Relaxed structures: Cu(111) on TiN(001) (rock salt structure)

The metal film is strained to fit the substrate, and the learned potential PET-MAD placed it. DFT then relaxed the substrate's upper half and the film's two nearest planes, with the rest of the film rigid.

The substrate's slab alone (32 N and 32 Ti atoms), relaxed in r2SCAN+rVV10:
64
Lattice="2.9876 5.9753 0 -8.9629 5.9753 0 0 0 26.0221" pbc="T T F"
N 0 0 5.5
N -2.988 2.987 5.5
N 0 2.987 5.5
N -5.976 5.975 5.5
N -2.988 5.975 5.5
N 0 5.975 5.5
N -5.976 8.963 5.5
N -2.988 8.963 5.5
Ti -1.494 1.493 5.66
Ti -4.482 4.481 5.66
Ti -1.494 4.481 5.66
Ti 1.494 4.481 5.66
Ti -7.469 7.469 5.66
Ti -4.482 7.469 5.66
Ti -1.494 7.469 5.66
Ti -4.482 10.456 5.66
Ti 0 0 7.657
N -1.494 1.494 7.657
Ti -2.988 2.988 7.657
Ti 0 2.988 7.657
N -4.482 4.481 7.657
N -1.494 4.481 7.657
N 1.494 4.481 7.657
Ti -5.975 5.975 7.657
Ti -2.988 5.975 7.657
Ti 0 5.975 7.657
N -7.469 7.469 7.657
N -4.482 7.469 7.657
N -1.494 7.469 7.657
Ti -5.975 8.963 7.657
Ti -2.988 8.963 7.657
N -4.481 10.457 7.657
N 0 0 9.788
Ti -1.493 1.494 9.754
N -2.987 2.988 9.788
N 0 2.988 9.788
Ti -4.481 4.481 9.754
Ti -1.493 4.481 9.754
Ti 1.494 4.481 9.754
N -5.975 5.975 9.788
N -2.987 5.975 9.788
N 0 5.975 9.788
Ti -7.469 7.469 9.754
Ti -4.481 7.469 9.754
Ti -1.493 7.469 9.754
N -5.975 8.963 9.788
N -2.987 8.963 9.788
Ti -4.481 10.457 9.754
Ti 0.001 0 11.775
Ti -2.987 2.988 11.775
Ti 0.001 2.988 11.775
Ti -5.975 5.975 11.775
Ti -2.987 5.975 11.775
Ti 0.001 5.975 11.775
Ti -5.975 8.963 11.775
Ti -2.987 8.963 11.775
N -1.493 1.494 11.932
N -4.481 4.482 11.932
N -1.493 4.481 11.932
N 1.494 4.482 11.932
N -7.469 7.469 11.932
N -4.481 7.469 11.932
N -1.493 7.469 11.932
N -4.481 10.457 11.932

The strained film alone (52 Cu atoms), relaxed in r2SCAN+rVV10:
52
Lattice="2.9876 5.9753 0 -8.9629 5.9753 0 0 0 26.0221" pbc="T T F"
Cu -1.106 2.311 14.217
Cu -3.634 2.771 14.217
Cu 0.732 4.15 14.217
Cu -1.796 4.609 14.217
Cu -4.324 5.069 14.217
Cu -6.852 5.529 14.217
Cu 2.571 5.988 14.217
Cu 0.043 6.448 14.217
Cu -2.485 6.908 14.217
Cu -5.013 7.367 14.217
Cu -7.541 7.827 14.217
Cu -3.175 9.206 14.217
Cu -5.703 9.665 14.217
Cu 0.252 2.761 16.253
Cu -2.276 3.221 16.253
Cu -4.804 3.68 16.253
Cu 2.091 4.6 16.253
Cu -0.437 5.059 16.253
Cu -2.965 5.519 16.253
Cu -5.493 5.979 16.253
Cu -8.021 6.438 16.253
Cu 1.402 6.898 16.253
Cu -1.126 7.357 16.253
Cu -3.654 7.817 16.253
Cu -6.182 8.277 16.253
Cu -4.344 10.115 16.253
Cu -0.221 1.373 18.299
Cu -2.749 1.833 18.299
Cu -0.911 3.671 18.299
Cu -3.439 4.131 18.299
Cu -5.967 4.591 18.299
Cu 0.928 5.51 18.299
Cu -1.6 5.97 18.299
Cu -4.128 6.429 18.299
Cu -6.656 6.889 18.299
Cu -2.29 8.268 18.299
Cu -4.818 8.727 18.299
Cu -7.346 9.187 18.299
Cu -5.507 11.026 18.299
Cu -1.294 2.293 20.355
Cu -3.822 2.752 20.355
Cu 0.545 4.131 20.355
Cu -1.983 4.591 20.355
Cu -4.511 5.05 20.355
Cu -7.039 5.51 20.355
Cu 2.383 5.97 20.355
Cu -0.145 6.429 20.355
Cu -2.673 6.889 20.355
Cu -5.201 7.349 20.355
Cu -7.729 7.808 20.355
Cu -3.362 9.187 20.355
Cu -5.89 9.647 20.355
